Relaxed structures: Pnma GaO2H(100) on Pm-3m BaSnO3(100)

4 cells of GaO2H(100) on 3 of BaSnO3(100), with [010] along [011]; the film is strained by −1.8% and −2.4% in the plane and +1.9% along its normal. The learned potential PET-MAD placed the film on the substrate, for up to three pairs of terminations. DFT then relaxed up to 6 Å on each side of the interface, with the rest of the substrate held and the rest of the film rigid, and the same atoms of each slab alone.

The strained slab of Pnma GaO2H(100) alone (32 Ga, 32 H and 64 O atoms), relaxed in r2SCAN+rVV10:
128
Lattice="4.1233 4.1233 0 -8.2465 4.1233 0 0 0 32" pbc="T T F"
O -1.053 1.154 6.549
O 1.008 3.215 6.549
O -4.146 4.246 6.55
O -2.083 6.307 6.548
H -1.732 1.833 6.739
H 0.329 3.894 6.74
H -4.825 4.925 6.741
H -2.762 6.986 6.74
Ga 0.558 1.604 7.549
Ga -4.596 2.634 7.549
Ga 2.619 3.666 7.549
Ga -2.535 4.696 7.549
O -2.714 2.814 7.96
O -0.652 4.875 7.959
O -5.806 5.906 7.959
O -3.745 7.968 7.959
O -0.168 2.329 9.139
O -5.322 3.359 9.139
O 1.893 4.39 9.14
O -3.261 5.421 9.139
Ga -2.007 2.106 9.604
Ga 0.054 4.168 9.604
Ga -5.1 5.199 9.604
Ga -3.038 7.26 9.604
H 0.682 1.479 10.133
H -4.472 2.51 10.133
H 2.744 3.542 10.133
H -2.411 4.572 10.133
O -1.744 3.903 10.483
O -6.898 4.934 10.483
O 0.319 5.965 10.483
O -4.836 6.996 10.483
O -1.513 1.605 11.574
O 0.549 3.667 11.574
O -4.605 4.698 11.574
O -2.543 6.759 11.574
H -0.841 0.962 11.961
H 1.221 3.023 11.961
H -3.933 4.054 11.961
H -1.872 6.116 11.961
Ga -1.262 3.416 12.445
Ga -6.416 4.447 12.445
Ga 0.8 5.478 12.445
Ga -4.354 6.509 12.445
O 0.007 0.08 12.964
O 2.069 2.141 12.964
O -3.085 3.172 12.964
O -1.024 5.234 12.964
O -0.502 2.668 14.068
O -5.656 3.698 14.068
O 1.56 4.729 14.068
O -3.594 5.76 14.068
Ga -0.741 0.848 14.582
Ga 1.321 2.909 14.582
Ga -3.833 3.94 14.582
Ga -1.772 6.002 14.582
H -1.352 3.542 15.065
H -6.506 4.572 15.065
H 0.71 5.603 15.065
H -4.444 6.634 15.065
O 1.071 1.095 15.451
O -4.083 2.126 15.451
O 3.133 3.157 15.451
O -2.021 4.187 15.451
O -1.215 1.32 16.548
O 0.847 3.382 16.548
O -4.307 4.413 16.548
O -2.246 6.475 16.548
H -1.885 1.963 16.94
H 0.177 4.024 16.94
H -4.977 5.055 16.94
H -2.916 7.117 16.94
Ga 0.597 1.568 17.42
Ga -4.557 2.599 17.42
Ga 2.659 3.63 17.42
Ga -2.495 4.661 17.42
O -2.734 2.844 17.936
O -0.673 4.905 17.936
O -5.827 5.936 17.936
O -3.765 7.998 17.936
O -0.166 2.319 19.037
O -5.32 3.35 19.037
O 1.895 4.381 19.037
O -3.259 5.412 19.037
Ga -1.988 2.075 19.555
Ga 0.074 4.136 19.555
Ga -5.08 5.167 19.555
Ga -3.018 7.229 19.555
H 0.685 1.44 20.036
H -4.469 2.471 20.036
H 2.746 3.502 20.036
H -2.408 4.533 20.036
O -1.739 3.888 20.427
O -6.893 4.919 20.427
O 0.323 5.949 20.427
O -4.831 6.98 20.427
O -1.505 1.593 21.521
O 0.556 3.654 21.521
O -4.598 4.685 21.521
O -2.536 6.747 21.521
H -0.838 0.926 21.878
H 1.223 2.987 21.878
H -3.931 4.018 21.878
H -1.869 6.08 21.878
Ga -1.243 3.391 22.395
Ga -6.397 4.422 22.395
Ga 0.819 5.452 22.395
Ga -4.335 6.483 22.395
O 0.009 0.078 22.857
O 2.07 2.14 22.857
O -3.084 3.171 22.857
O -1.022 5.232 22.857
O -0.542 2.69 24.049
O -5.696 3.721 24.049
O 1.52 4.752 24.049
O -3.634 5.782 24.049
Ga -0.719 0.805 24.447
Ga 1.343 2.866 24.447
Ga -3.811 3.897 24.447
Ga -1.749 5.959 24.447
H -1.52 3.671 25.25
H -6.674 4.702 25.25
H 0.542 5.733 25.25
H -4.612 6.764 25.25
O 0.892 1.256 25.453
O -4.262 2.287 25.453
O 2.954 3.317 25.453
O -2.201 4.348 25.453

The interface (15 Ba, 32 Ga, 32 H, 109 O and 15 Sn atoms), relaxed in r2SCAN+rVV10:
203
Lattice="4.1233 4.1233 0 -8.2465 4.1233 0 0 0 53.76" pbc="T T F"
O -0.001 2.059 6.943
O -6.182 4.122 6.943
O -2.059 4.122 6.943
O 2.064 4.122 6.943
O -4.124 6.182 6.943
O -0.001 6.182 6.943
Sn -2.063 2.06 6.962
Sn 2.06 2.06 6.962
Sn -2.063 6.184 6.962
Ba -4.125 4.12 8.934
Ba -0.002 4.12 8.934
Ba -4.125 8.243 8.934
O -2.062 2.061 8.988
O 2.062 2.061 8.988
O -2.062 6.184 8.988
O -4.123 2.061 11.044
Sn -2.061 2.06 11.05
O 0.001 2.061 11.044
O -6.183 4.122 11.045
O -2.059 4.122 11.045
O 2.064 4.122 11.045
Sn -6.184 6.183 11.05
O -4.122 6.184 11.044
Sn -2.061 6.183 11.05
Ba 0 0 13.104
O -2.062 2.062 13.104
O 2.062 2.062 13.104
Ba -4.123 4.123 13.104
Ba 0 4.123 13.104
O -2.062 6.185 13.104
O -4.123 2.062 15.166
Sn -2.062 2.062 15.166
O 0 2.062 15.166
Sn 2.062 2.062 15.166
O -6.185 4.123 15.166
O -2.062 4.123 15.166
O 2.062 4.123 15.166
O -4.123 6.185 15.166
Sn -2.062 6.185 15.166
Ba 0 0 17.228
O -2.062 2.062 17.228
O 2.062 2.062 17.228
Ba -4.123 4.123 17.228
Ba 0 4.123 17.228
O -2.062 6.185 17.228
O -4.123 2.062 19.289
Sn -2.062 2.062 19.289
O 0 2.062 19.289
Sn 2.062 2.062 19.289
O -6.185 4.123 19.289
O -2.062 4.123 19.289
O 2.062 4.123 19.289
O -4.123 6.185 19.289
Sn -2.062 6.185 19.289
Ba -0.01 0.01 21.344
Ba -4.121 4.123 21.325
O -6.176 6.187 21.346
O -2.025 6.165 21.332
O -2.105 2.082 21.372
Ba 0.008 4.117 21.356
O 0.004 2.065 23.367
O -6.178 4.095 23.368
O 2.05 4.126 23.409
Sn -6.169 6.166 23.41
O -4.101 6.186 23.365
Sn -2.066 6.186 23.378
Sn -2.067 2.083 23.453
O -2.076 4.153 23.459
O -0.033 6.164 23.534
Ba -0.089 0.091 25.388
Ba -4.13 4.126 25.41
O -6.174 6.139 25.419
O -2.003 2.077 25.468
Ba 0.17 4.013 25.481
O -2.338 6.276 25.503
H -1.727 6.223 26.273
O -0.636 6.245 27.633
O 0.111 1.426 27.914
O -3.036 4.536 27.921
O 2.158 3.574 27.986
H -0.589 2.073 28.199
H -3.672 5.2 28.298
H 1.526 4.231 28.41
Ga -3.415 2.799 28.805
Ga -1.305 4.955 28.839
Ga 1.758 1.855 28.899
Ga 3.843 3.908 28.985
O -1.512 3.05 29.244
O -6.676 4.115 29.328
O -4.608 6.151 29.308
O 0.573 5.083 29.435
O -4.11 3.575 30.432
O -2.05 5.653 30.445
O -1.011 0.515 30.538
O 1.036 2.554 30.505
Ga -0.819 2.369 30.938
Ga -5.939 3.363 30.923
Ga 1.276 4.387 31.023
Ga -3.874 5.401 30.954
H -3.27 2.731 31.465
H -1.193 4.812 31.479
H -6.347 5.814 31.477
H -4.272 7.894 31.517
O -5.67 5.155 31.83
O -3.61 7.208 31.836
O -2.59 2.095 31.851
O -0.552 4.132 31.853
O -0.294 1.832 32.93
O -5.448 2.863 32.93
O 1.768 3.894 32.93
O -3.387 4.925 32.93
H 0.378 1.188 33.317
H 2.439 3.25 33.317
H -2.715 4.281 33.317
H -0.653 6.343 33.317
Ga -2.105 1.581 33.8
Ga -0.044 3.643 33.8
Ga -5.198 4.674 33.8
Ga -3.136 6.735 33.8
O -1.867 3.399 34.32
O -7.021 4.429 34.32
O 0.195 5.46 34.32
O -4.959 6.491 34.32
O -1.345 0.833 35.424
O 0.717 2.894 35.424
O -4.437 3.925 35.424
O -2.375 5.987 35.424
Ga 0.477 1.074 35.938
Ga 2.539 3.136 35.938
Ga -2.615 4.167 35.938
Ga -0.553 6.228 35.938
H -2.195 1.707 36.421
H -0.133 3.768 36.421
H -5.287 4.799 36.421
H -3.226 6.861 36.421
O -2.864 2.353 36.807
O -0.803 4.414 36.807
O -5.957 5.445 36.807
O -3.895 7.507 36.807
O 0.004 1.547 37.904
O -5.15 2.578 37.904
O 2.065 3.609 37.904
O -3.089 4.64 37.904
H -0.666 2.19 38.296
H -5.82 3.22 38.296
H 1.395 4.251 38.296
H -3.759 5.282 38.296
Ga -3.338 2.826 38.775
Ga -1.277 4.887 38.775
Ga -6.431 5.918 38.775
Ga -4.369 7.98 38.775
O -1.516 3.071 39.291
O -6.67 4.101 39.291
O 0.546 5.132 39.291
O -4.608 6.163 39.291
O 1.052 2.546 40.392
O -4.102 3.577 40.392
O 3.114 4.608 40.392
O -2.04 5.638 40.392
Ga -0.769 2.301 40.91
Ga -5.923 3.332 40.91
Ga 1.292 4.363 40.91
Ga -3.862 5.394 40.91
H -3.251 2.698 41.392
H -1.189 4.759 41.392
H -6.343 5.79 41.392
H -4.282 7.852 41.392
O -2.582 2.053 41.782
O -0.52 4.115 41.782
O -5.674 5.145 41.782
O -3.613 7.207 41.782
O -0.287 1.819 42.876
O -5.441 2.85 42.876
O 1.775 3.881 42.876
O -3.379 4.912 42.876
H 0.38 1.153 43.233
H 2.442 3.214 43.233
H -2.712 4.245 43.233
H -0.651 6.307 43.233
Ga -2.086 1.556 43.751
Ga -0.025 3.618 43.751
Ga -5.179 4.648 43.751
Ga -3.117 6.71 43.751
O -1.865 3.398 44.213
O -7.019 4.428 44.213
O 0.196 5.459 44.213
O -4.958 6.49 44.213
O -1.385 0.855 45.405
O 0.677 2.917 45.405
O -4.477 3.947 45.405
O -2.416 6.009 45.405
Ga 0.5 1.031 45.803
Ga 2.561 3.093 45.803
Ga -2.593 4.124 45.803
Ga -0.531 6.186 45.803
H -2.363 1.836 46.606
H -0.301 3.898 46.606
H -5.455 4.929 46.606
H -3.394 6.99 46.606
O -3.044 2.513 46.808
O -0.982 4.575 46.808
O -6.136 5.606 46.808
O -4.075 7.667 46.808
